Relaxed structures from a DFT study of interstitial H near the interface of amorphous HfO2 on monolayer MoS2

They can include metastable forms and reference structures, such as a clean host or a free molecule. Learned potentials proposed many of the starting structures, and made any amorphous part.

A periodic cell (H9Hf46Mo16O96S32, net moment 1 μB), relaxed in r2SCAN+rVV10:
199
Lattice="12.6898 0 0 0 10.9897 0 0 0 19.6023" pbc="T T T"
S 1.385 1.47 1.532
S 4.537 1.479 1.533
S 7.71 1.47 1.497
S 10.914 1.476 1.539
S 6.127 4.21 1.516
S 9.328 4.189 1.517
S 12.5 4.196 1.523
S 10.91 6.937 1.474
S 1.393 6.957 1.508
S 4.528 6.985 1.544
S 7.713 6.958 1.486
S 2.98 9.727 1.514
S 6.128 9.732 1.532
S 9.323 9.735 1.494
S 12.515 9.72 1.477
S 2.961 4.214 1.555
Mo 9.307 6.041 3.034
Mo 7.717 8.791 3.039
Mo 10.926 8.782 3.01
Mo 12.492 0.532 3.074
Mo 2.956 0.555 3.089
Mo 6.137 0.56 3.079
Mo 9.296 0.561 3.056
Mo 1.382 3.293 3.103
Mo 4.553 3.309 3.091
Mo 7.723 3.3 3.056
Mo 10.905 3.306 3.092
Mo 2.965 6.048 3.091
Mo 12.492 6.041 3.055
Mo 6.136 6.051 3.059
Mo 1.391 8.791 3.051
Mo 4.555 8.81 3.084
S 9.329 9.677 4.548
S 1.358 1.448 4.633
S 10.872 1.447 4.638
S 4.551 1.471 4.633
S 7.722 1.479 4.622
S 6.155 4.231 4.62
S 9.302 4.23 4.619
S 12.485 4.236 4.639
S 1.378 6.968 4.625
S 4.568 6.971 4.628
S 7.734 6.969 4.592
S 10.883 6.963 4.568
S 2.96 9.705 4.632
S 6.158 9.711 4.633
S 12.493 9.672 4.583
S 2.98 4.222 4.66
H 8.988 10.147 6.655
H 11.296 7.283 6.87
H 5.068 1.268 6.975
H 9.074 3.423 7.151
O 2.525 1.913 7.309
H 6.313 5.443 7.312
O 11.893 10.607 7.307
O 12.096 2.545 7.376
O 12.108 7.407 7.382
O 9.137 10.783 7.368
Hf 10.748 1.164 7.52
O 6.732 6.291 7.521
O 1.621 4.7 7.629
O 3.675 6.553 7.605
O 5.639 1.06 7.732
O 5.375 3.804 7.814
O 8.968 2.841 7.926
O 1.78 9.569 7.866
O 4.214 9.854 7.938
Hf 2.726 0.274 8.336
Hf 3.637 4.67 8.276
Hf 1.069 2.834 8.374
O 11.02 4.928 8.35
Hf 12.525 9.165 8.423
O 7.559 8.933 8.476
Hf 6.788 2.668 8.645
Hf 0.108 5.751 8.575
Hf 3.243 8.116 8.628
Hf 6.007 10.166 8.759
O 1.316 7.397 9.087
O 7.475 0.644 9.27
O 0.944 1.024 9.282
Hf 7.206 6.966 9.26
O 10.437 0.709 9.43
O 9.145 6.436 9.421
O 10.673 8.829 9.428
Hf 9.075 10.055 9.409
O 5.294 8.018 9.528
O 2.965 3.189 9.597
Hf 9.628 4.406 9.634
O 7.488 4.479 9.551
O 0.58 4.204 9.934
O 3.706 5.539 10.143
O 3.099 0.165 10.297
O 0.454 9.633 10.337
O 5.949 2.531 10.433
O 12.157 6.519 10.429
O 11.103 3.182 10.615
O 5.709 10.57 10.67
O 3.057 8.268 10.75
O 8.514 2.635 10.926
O 8.42 8.524 10.856
Hf 10.195 7.339 10.972
O 6.497 6.205 11.116
Hf 1.107 0.484 11.222
Hf 0.876 7.867 11.184
Hf 10.268 1.552 11.31
Hf 4.619 6.952 11.303
O 8.839 10.921 11.317
Hf 7.039 1.029 11.393
Hf 2.908 3.993 11.444
O 10.241 5.329 11.414
Hf 6.818 4.136 11.56
Hf 12.182 4.662 11.666
Hf 4.008 10.171 11.823
O 1.493 5.458 11.951
O 1.755 2.278 12.08
O 11.643 8.238 12.135
O 12.001 0.721 12.184
O 4.862 4.227 12.266
O 5.224 8.605 12.464
O 2.057 10.237 12.487
Hf 8.245 9.283 12.767
O 4.555 0.63 12.972
O 6.852 2.416 12.998
O 8.176 4.658 13.019
O 9.274 7.381 12.995
O 1.513 7.881 13.041
O 3.753 6.54 13.135
O 7.09 10.85 13.148
O 9.784 1.691 13.284
O 12.299 3.56 13.375
O 9.943 9.819 13.517
O 12.189 6.133 13.646
O 2.76 4.021 13.668
Hf 1.778 6.069 14.002
Hf 11.155 0.35 14.147
Hf 1.315 2.582 14.149
Hf 11.052 7.93 14.078
O 6.01 5.951 14.179
Hf 8.519 3.006 14.286
Hf 5.027 7.758 14.329
Hf 5.878 0.873 14.435
Hf 4.625 4.47 14.445
Hf 8.046 6.274 14.39
O 7.179 8.305 14.387
Hf 1.591 9.444 14.393
O 12.242 9.588 14.548
O 1.703 0.532 14.661
O 3.546 9.092 14.83
O 4.763 2.487 15.105
O 9.988 6.154 15.131
Hf 11.555 4.768 15.182
O 12.431 1.745 15.343
O 0.927 4.555 15.327
O 1.344 7.528 15.383
O 7.499 1.768 15.516
O 10.172 3.257 15.455
O 7.792 4.517 15.496
O 3.418 5.821 15.471
O 5.693 10.285 15.642
O 10.159 0.527 15.809
O 9.918 8.698 15.871
O 2.246 2.585 16.104
O 11.975 6.55 16.402
O 5.235 7.788 16.352
O 7.843 6.914 16.46
O 5.274 4.492 16.57
Hf 7.074 8.874 16.6
O 1.627 9.667 16.64
Hf 1.264 0.71 16.717
Hf 3.888 9.506 16.846
Hf 11.209 2.077 17.043
Hf 4.221 2.453 17.082
Hf 10.156 7.104 17.113
O 8.065 10.518 17.134
O 11.818 4.08 17.157
O 3.331 0.521 17.28
Hf 1.212 3.976 17.3
Hf 7.194 5.056 17.326
Hf 0.808 7.725 17.257
O 12.057 0.109 17.393
Hf 3.791 5.983 17.447
Hf 10.241 10.176 17.366
Hf 7.73 1.535 17.499
O 1.611 5.918 17.841
O 3.051 7.906 17.787
O 5.786 1.564 17.892
O 11.584 8.458 17.931
O 0.524 2.2 18.003
O 3.238 3.992 18.033
O 7.833 3.418 18.111
O 5.64 9.419 18.128
O 9.733 1.248 18.186
O 9.148 5.65 18.215
O 8.915 8.501 18.235
O 5.66 6.057 18.491
H 5.833 10.254 18.578
H 9.515 4.9 18.698
H 5.811 6.753 19.143
H 8.775 8.343 19.176

A periodic cell (H9Hf46Mo16O96S32, charge -1), relaxed in r2SCAN+rVV10:
199
Lattice="12.6898 0 0 0 10.9897 0 0 0 19.6023" pbc="T T T"
S 1.446 1.421 1.486
S 7.754 1.418 1.521
S 10.979 1.429 1.502
S 9.389 4.146 1.505
S 12.586 4.145 1.51
S 1.481 6.881 1.51
S 7.772 6.916 1.5
S 10.982 6.886 1.462
S 3.058 9.638 1.48
S 9.385 9.685 1.486
S 12.588 9.658 1.458
S 4.637 1.441 1.573
S 3.065 4.14 1.593
S 6.179 4.148 1.56
S 4.605 6.926 1.573
S 6.194 9.697 1.568
Mo 3.017 0.481 2.993
Mo 9.388 0.516 3.041
Mo 12.559 0.488 3.042
Mo 9.382 5.997 3.032
Mo 12.568 5.987 3.05
Mo 1.467 8.729 3.036
Mo 10.993 8.734 2.999
Mo 1.453 3.221 3.099
Mo 7.808 3.256 3.075
Mo 10.982 3.254 3.07
Mo 3.045 5.987 3.117
Mo 6.217 6.004 3.088
Mo 7.8 8.749 3.057
Mo 4.612 8.758 3.103
Mo 6.201 0.538 3.158
Mo 4.649 3.224 3.184
S 1.462 1.366 4.606
S 7.837 1.439 4.647
S 10.961 1.406 4.617
S 9.399 4.186 4.619
S 12.557 4.173 4.628
S 1.444 6.92 4.632
S 7.824 6.926 4.614
S 10.962 6.915 4.563
S 9.418 9.641 4.552
S 12.569 9.63 4.563
S 3.022 9.687 4.624
S 3.026 4.162 4.695
S 6.261 4.19 4.667
S 4.638 6.922 4.66
S 6.23 9.645 4.666
S 4.79 1.494 4.907
H 5.773 2.037 5.804
H 8.978 10.105 6.657
H 11.277 7.448 6.878
H 8.956 3.402 7.135
O 2.451 2.065 7.248
O 11.847 10.664 7.261
O 9.092 10.775 7.341
O 12 2.584 7.362
H 6.235 5.437 7.392
O 12.109 7.52 7.364
Hf 10.668 1.194 7.509
O 6.651 6.304 7.538
O 1.525 4.766 7.613
O 3.586 6.617 7.623
O 5.265 3.877 7.787
O 4.251 9.79 7.819
O 8.889 2.819 7.911
O 1.849 9.777 7.966
Hf 3.041 0.516 8.309
O 5.106 1.087 8.262
Hf 0.981 2.856 8.35
Hf 3.528 4.724 8.251
O 10.96 4.991 8.344
Hf 12.605 9.293 8.399
O 7.507 8.967 8.474
Hf 6.537 2.59 8.631
Hf 0.042 5.825 8.559
Hf 3.199 8.216 8.629
Hf 5.923 10.206 8.836
O 1.244 7.507 9.067
O 7.442 0.669 9.233
Hf 7.143 7.034 9.248
O 0.983 1.104 9.292
O 10.403 0.723 9.417
O 9.054 6.428 9.418
O 10.651 8.847 9.407
Hf 9.045 10.058 9.388
O 7.415 4.404 9.546
O 2.921 3.203 9.586
Hf 9.549 4.395 9.6
O 5.239 8.078 9.569
O 0.537 4.261 9.91
O 3.636 5.561 10.142
O 3.112 0.179 10.315
O 12.13 6.547 10.44
O 0.386 9.701 10.358
O 5.897 2.534 10.504
O 11.068 3.191 10.575
O 3.004 8.294 10.764
O 8.385 8.537 10.844
O 5.735 10.568 10.771
Hf 10.155 7.352 10.933
O 8.505 2.65 10.996
O 6.443 6.221 11.087
Hf 1.111 0.518 11.187
Hf 0.821 7.931 11.174
Hf 10.257 1.562 11.302
Hf 4.561 6.962 11.295
O 8.822 10.929 11.301
Hf 7.05 1.062 11.412
Hf 2.873 4.008 11.431
O 10.197 5.337 11.376
Hf 6.786 4.157 11.541
Hf 12.139 4.678 11.631
Hf 3.981 10.181 11.846
O 1.45 5.451 11.961
O 1.732 2.304 12.086
O 11.584 8.262 12.125
O 11.992 0.758 12.189
O 4.822 4.26 12.262
O 5.187 8.6 12.48
O 2.019 10.245 12.488
Hf 8.205 9.297 12.755
O 4.485 0.611 13.049
O 6.803 2.434 13.025
O 8.142 4.679 13.018
O 9.228 7.394 12.983
O 1.457 7.892 13.034
O 3.703 6.556 13.136
O 7.085 10.883 13.174
O 9.757 1.694 13.286
O 12.257 3.584 13.362
O 9.902 9.834 13.513
O 12.143 6.157 13.646
O 2.728 4.033 13.673
Hf 1.737 6.08 13.988
Hf 11.129 0.36 14.132
Hf 1.272 2.599 14.134
Hf 11.008 7.944 14.058
O 5.973 5.96 14.178
Hf 8.486 3.018 14.271
Hf 4.981 7.757 14.332
Hf 5.85 0.885 14.446
Hf 4.59 4.475 14.433
Hf 8.008 6.288 14.382
O 7.141 8.319 14.388
Hf 1.556 9.458 14.382
O 12.205 9.592 14.545
O 1.66 0.544 14.66
O 3.509 9.101 14.838
O 4.735 2.506 15.113
O 9.949 6.171 15.125
Hf 11.518 4.784 15.167
O 12.394 1.763 15.335
O 0.889 4.57 15.318
O 10.138 3.273 15.449
O 1.314 7.54 15.378
O 7.479 1.79 15.527
O 7.761 4.529 15.493
O 3.39 5.836 15.466
O 5.662 10.299 15.663
O 10.133 0.537 15.802
O 9.872 8.714 15.868
O 2.211 2.6 16.098
O 11.938 6.561 16.402
O 5.202 7.8 16.358
O 7.806 6.925 16.46
O 5.241 4.507 16.575
Hf 7.041 8.888 16.597
O 1.593 9.681 16.641
Hf 1.23 0.724 16.709
Hf 3.856 9.52 16.849
Hf 11.174 2.092 17.03
Hf 4.184 2.471 17.081
O 11.781 4.095 17.15
Hf 10.12 7.117 17.102
O 8.031 10.532 17.145
Hf 0.774 7.739 17.245
O 3.295 0.536 17.282
Hf 1.174 3.992 17.289
Hf 7.16 5.067 17.319
O 12.025 0.124 17.391
Hf 3.758 5.997 17.44
Hf 10.208 10.191 17.356
Hf 7.697 1.552 17.502
O 1.574 5.933 17.833
O 3.017 7.918 17.787
O 5.751 1.585 17.886
O 11.546 8.475 17.922
O 0.488 2.217 17.995
O 3.198 4.01 18.031
O 7.803 3.435 18.118
O 5.608 9.418 18.142
O 9.703 1.267 18.182
O 9.12 5.663 18.212
O 8.88 8.509 18.233
O 5.629 6.068 18.493
H 5.807 10.244 18.605
H 9.491 4.901 18.674
H 5.776 6.789 19.118
H 8.745 8.344 19.173

A periodic cell (H9Hf46Mo16O96S32, charge -1), relaxed in r2SCAN+rVV10:
199
Lattice="12.6898 0 0 0 10.9897 0 0 0 19.6023" pbc="T T T"
S 1.369 1.329 1.547
S 7.689 1.325 1.51
S 10.892 1.334 1.54
S 6.097 4.073 1.521
S 9.306 4.064 1.51
S 12.485 4.066 1.528
S 1.373 6.821 1.524
S 7.693 6.83 1.501
S 10.889 6.817 1.489
S 2.955 9.59 1.531
S 6.112 9.584 1.546
S 9.299 9.6 1.522
S 12.486 9.583 1.501
S 4.52 1.332 1.553
S 2.942 4.067 1.57
S 4.504 6.834 1.553
Mo 9.289 5.911 3.044
Mo 10.891 8.655 3.042
Mo 2.942 0.415 3.114
Mo 6.117 0.414 3.102
Mo 9.283 0.421 3.076
Mo 12.469 0.403 3.09
Mo 1.36 3.154 3.119
Mo 4.536 3.16 3.112
Mo 7.704 3.166 3.055
Mo 10.887 3.171 3.088
Mo 2.944 5.907 3.108
Mo 6.118 5.912 3.072
Mo 12.47 5.909 3.069
Mo 1.367 8.653 3.072
Mo 4.532 8.661 3.093
Mo 7.706 8.658 3.068
S 7.705 1.349 4.634
S 10.857 1.329 4.639
S 6.142 4.088 4.635
S 9.284 4.093 4.62
S 12.458 4.099 4.649
S 1.354 6.828 4.647
S 4.549 6.825 4.65
S 7.715 6.828 4.615
S 10.861 6.825 4.595
S 12.468 9.545 4.613
S 6.127 9.559 4.648
S 9.304 9.555 4.608
S 1.337 1.31 4.66
S 4.538 1.325 4.676
S 2.957 4.079 4.68
S 2.941 9.558 4.656
H 6.817 10.919 6.896
H 11.219 7.474 7.006
H 8.202 10.828 7.057
O 2.415 2.058 7.206
H 9.065 3.439 7.154
O 12.002 2.595 7.324
O 11.888 10.668 7.262
H 6.265 5.474 7.412
O 12.112 7.534 7.369
O 9.163 10.776 7.352
O 6.726 6.325 7.524
Hf 10.69 1.176 7.558
O 1.538 4.773 7.59
O 3.578 6.634 7.596
O 5.288 3.94 7.758
O 4.263 9.834 7.801
O 8.952 2.843 7.915
O 1.874 9.795 7.975
Hf 3.543 4.743 8.25
Hf 3.05 0.56 8.324
O 5.051 1.208 8.316
Hf 0.971 2.867 8.33
O 10.996 5.005 8.35
Hf 12.64 9.305 8.412
O 7.556 8.976 8.539
Hf 6.545 2.635 8.64
Hf 0.076 5.843 8.563
Hf 3.247 8.234 8.628
Hf 6.012 10.342 8.594
O 1.281 7.522 9.062
O 7.506 0.78 9.247
O 0.985 1.134 9.302
Hf 7.169 7.067 9.253
O 9.085 6.424 9.445
O 10.692 8.841 9.419
Hf 9.099 10.059 9.405
O 10.498 0.699 9.466
O 7.444 4.407 9.546
O 5.233 7.971 9.534
O 2.944 3.199 9.56
Hf 9.581 4.4 9.61
O 0.577 4.278 9.901
O 3.653 5.556 10.14
O 3.109 0.216 10.315
O 0.419 9.713 10.37
O 5.918 2.576 10.518
O 12.176 6.552 10.45
O 11.116 3.192 10.571
O 5.772 10.59 10.653
O 3.043 8.311 10.763
Hf 10.195 7.348 10.947
O 8.449 8.54 10.873
O 8.552 2.689 11.026
O 6.497 6.229 11.108
Hf 1.146 0.525 11.195
Hf 0.867 7.943 11.172
Hf 10.281 1.58 11.321
Hf 4.607 6.953 11.281
O 8.849 10.947 11.304
Hf 7.046 1.054 11.373
Hf 2.912 4.001 11.419
O 10.245 5.335 11.393
Hf 6.836 4.17 11.549
Hf 12.185 4.678 11.628
Hf 4.064 10.197 11.77
O 1.498 5.447 11.963
O 1.761 2.319 12.086
O 11.631 8.27 12.133
O 12.03 0.774 12.213
O 4.86 4.294 12.264
O 5.244 8.607 12.451
O 2.091 10.257 12.481
Hf 8.261 9.316 12.757
O 4.554 0.633 12.988
O 6.844 2.444 13.029
O 8.186 4.697 13.037
O 9.282 7.402 13.004
O 1.499 7.898 13.032
O 7.112 10.882 13.15
O 3.75 6.577 13.162
O 9.802 1.702 13.31
O 12.293 3.592 13.371
O 9.957 9.849 13.522
O 2.774 4.037 13.668
O 12.193 6.165 13.655
Hf 1.785 6.087 13.986
Hf 11.182 0.368 14.137
Hf 1.316 2.613 14.133
Hf 11.066 7.953 14.06
O 6.018 5.983 14.204
Hf 8.527 3.027 14.267
Hf 5.039 7.792 14.309
Hf 5.889 0.908 14.413
Hf 4.632 4.494 14.428
Hf 8.057 6.301 14.391
O 7.196 8.34 14.392
Hf 1.615 9.475 14.362
O 12.263 9.602 14.555
O 1.712 0.561 14.659
O 3.559 9.117 14.837
O 4.78 2.522 15.111
O 9.997 6.18 15.141
Hf 11.563 4.79 15.167
O 12.446 1.773 15.35
O 0.932 4.573 15.318
O 1.376 7.551 15.376
O 7.518 1.798 15.524
O 10.18 3.282 15.463
O 7.813 4.54 15.508
O 3.414 5.807 15.488
O 5.714 10.32 15.644
O 10.183 0.55 15.815
O 9.924 8.729 15.877
O 2.265 2.611 16.103
O 5.248 7.821 16.349
O 11.994 6.572 16.402
O 7.853 6.947 16.473
O 5.292 4.512 16.598
Hf 7.085 8.913 16.573
O 1.647 9.694 16.642
Hf 1.281 0.735 16.709
Hf 3.899 9.528 16.838
Hf 11.223 2.106 17.035
Hf 4.237 2.482 17.079
Hf 10.175 7.127 17.104
O 11.832 4.106 17.158
Hf 0.83 7.749 17.237
O 8.078 10.544 17.166
O 3.347 0.548 17.285
Hf 1.227 4.002 17.286
Hf 7.204 5.083 17.321
O 12.075 0.139 17.412
Hf 3.805 6.001 17.442
Hf 10.262 10.2 17.354
Hf 7.746 1.569 17.491
O 1.625 5.941 17.847
O 3.071 7.929 17.797
O 5.801 1.587 17.906
O 11.609 8.483 17.929
O 0.549 2.231 18.009
O 3.251 4.013 18.049
O 7.826 3.45 18.141
O 5.655 9.459 18.129
O 9.745 1.296 18.193
O 9.177 5.669 18.219
O 8.954 8.52 18.247
O 5.681 6.119 18.5
H 5.849 10.326 18.517
H 9.553 4.881 18.629
H 5.844 6.93 18.996
H 8.832 8.364 19.189

A periodic cell (H9Hf46Mo16O96S32, charge -1), relaxed in r2SCAN+rVV10:
199
Lattice="12.6898 0 0 0 10.9897 0 0 0 19.6023" pbc="T T T"
S 10.894 7.006 1.437
S 1.346 7.059 1.394
S 12.497 9.809 1.425
S 1.388 1.56 1.526
S 4.538 1.562 1.523
S 7.71 1.552 1.481
S 10.911 1.563 1.515
S 2.963 4.248 1.548
S 6.111 4.266 1.521
S 9.326 4.259 1.515
S 12.512 4.257 1.514
S 7.714 7.021 1.461
S 4.568 7.085 1.451
S 2.983 9.812 1.456
S 6.141 9.814 1.489
S 9.317 9.821 1.454
Mo 2.955 6.169 2.894
Mo 9.302 0.636 3.034
Mo 12.48 0.599 3.045
Mo 6.123 6.133 3.028
Mo 9.305 6.122 3.019
Mo 12.499 6.131 3.006
Mo 1.382 8.863 2.98
Mo 4.56 8.88 3.024
Mo 7.723 8.864 3.005
Mo 10.915 8.858 2.969
Mo 2.963 0.61 3.062
Mo 6.144 0.62 3.056
Mo 1.406 3.357 3.137
Mo 4.532 3.352 3.131
Mo 7.719 3.369 3.056
Mo 10.913 3.375 3.087
S 1.423 7.013 4.539
S 10.898 7.044 4.538
S 9.329 9.747 4.518
S 12.495 9.724 4.543
S 1.349 1.473 4.616
S 4.563 1.488 4.634
S 7.721 1.539 4.613
S 10.876 1.513 4.622
S 6.155 4.316 4.617
S 9.305 4.309 4.612
S 12.483 4.334 4.628
S 4.505 7.013 4.554
S 7.718 7.047 4.571
S 2.954 9.747 4.58
S 6.153 9.76 4.602
S 2.989 4.062 4.908
H 2.971 2.955 5.764
H 8.99 10.095 6.66
H 11.368 7.417 6.823
H 8.987 3.378 7.147
O 2.463 1.999 7.273
O 11.885 10.636 7.283
O 12.045 2.552 7.387
H 6.273 5.408 7.378
O 12.166 7.483 7.367
O 9.13 10.749 7.355
Hf 10.704 1.168 7.523
O 1.574 4.712 7.641
O 6.688 6.269 7.553
O 3.63 6.584 7.648
O 5.292 3.826 7.792
O 4.285 9.752 7.837
O 8.924 2.787 7.919
O 1.885 9.737 7.988
Hf 3.078 0.465 8.341
O 5.143 1.047 8.271
Hf 3.573 4.699 8.284
Hf 1.01 2.816 8.402
O 10.999 4.952 8.363
Hf 12.637 9.256 8.414
O 7.545 8.935 8.483
Hf 0.08 5.788 8.568
Hf 6.567 2.553 8.654
Hf 3.235 8.178 8.651
Hf 5.961 10.17 8.851
O 1.284 7.464 9.086
O 7.477 0.636 9.248
O 1.015 1.059 9.325
Hf 7.181 7 9.26
O 10.435 0.694 9.429
O 9.09 6.389 9.431
O 10.689 8.813 9.418
Hf 9.082 10.025 9.398
O 2.96 3.162 9.608
O 7.449 4.364 9.562
Hf 9.585 4.358 9.616
O 5.279 8.044 9.586
O 0.572 4.228 9.933
O 3.677 5.522 10.171
O 3.149 0.138 10.34
O 12.165 6.51 10.448
O 0.425 9.657 10.376
O 5.93 2.498 10.523
O 11.105 3.155 10.593
O 3.043 8.254 10.784
O 5.772 10.531 10.787
Hf 10.191 7.316 10.944
O 8.422 8.501 10.853
O 8.541 2.613 11.01
O 6.485 6.184 11.101
Hf 1.145 0.472 11.217
Hf 0.859 7.887 11.19
Hf 10.293 1.525 11.318
Hf 4.605 6.929 11.314
O 8.858 10.892 11.313
Hf 7.087 1.026 11.428
O 10.232 5.302 11.39
Hf 2.912 3.968 11.456
Hf 6.824 4.121 11.559
Hf 12.174 4.644 11.653
Hf 4.021 10.142 11.871
O 1.486 5.412 11.98
O 1.77 2.262 12.106
O 11.621 8.222 12.137
O 12.025 0.717 12.206
O 4.862 4.219 12.281
O 5.232 8.563 12.498
O 2.06 10.201 12.509
Hf 8.24 9.258 12.766
O 6.843 2.398 13.041
O 8.183 4.641 13.032
O 9.264 7.356 12.993
O 4.526 0.58 13.062
O 3.739 6.52 13.148
O 1.489 7.851 13.053
O 7.124 10.846 13.187
O 9.793 1.657 13.301
O 12.294 3.546 13.379
O 9.935 9.796 13.525
O 2.767 3.993 13.691
O 12.18 6.119 13.665
Hf 1.775 6.042 14.008
Hf 11.042 7.908 14.069
Hf 11.162 0.322 14.15
Hf 1.309 2.56 14.153
O 6.013 5.921 14.187
Hf 8.525 2.982 14.287
Hf 5.018 7.715 14.348
Hf 8.047 6.251 14.396
O 7.18 8.281 14.401
Hf 1.589 9.415 14.403
Hf 5.89 0.849 14.462
Hf 4.631 4.435 14.451
O 12.239 9.554 14.556
O 1.695 0.503 14.676
O 3.544 9.06 14.848
O 4.772 2.464 15.13
O 9.992 6.139 15.14
Hf 11.557 4.747 15.189
O 0.928 4.53 15.336
O 12.43 1.724 15.351
O 1.345 7.498 15.4
O 7.517 1.754 15.543
O 10.177 3.237 15.466
O 7.802 4.494 15.506
O 3.432 5.803 15.477
O 5.699 10.258 15.668
O 10.168 0.5 15.819
O 9.915 8.678 15.882
O 2.249 2.558 16.113
O 11.98 6.509 16.438
O 5.239 7.759 16.37
O 7.845 6.889 16.472
O 5.283 4.468 16.581
Hf 7.078 8.85 16.606
Hf 1.268 0.683 16.725
O 1.629 9.64 16.657
Hf 3.892 9.479 16.859
Hf 11.214 2.052 17.047
Hf 4.224 2.425 17.097
Hf 10.162 7.083 17.117
O 11.823 4.049 17.167
O 8.068 10.493 17.156
O 3.335 0.495 17.293
Hf 1.216 3.949 17.307
Hf 7.199 5.03 17.331
Hf 0.815 7.696 17.273
O 12.062 0.086 17.405
Hf 10.246 10.152 17.375
Hf 7.738 1.514 17.518
Hf 3.799 5.957 17.453
O 1.623 5.888 17.849
O 3.055 7.88 17.799
O 5.792 1.538 17.908
O 11.589 8.443 17.933
O 0.53 2.174 18.013
O 3.244 3.967 18.037
O 7.84 3.398 18.129
O 5.644 9.39 18.14
O 9.74 1.226 18.198
O 9.158 5.626 18.218
O 8.924 8.474 18.249
O 5.669 6.029 18.494
H 5.84 10.23 18.581
H 9.53 4.871 18.69
H 5.804 6.728 19.147
H 8.773 8.276 19.18
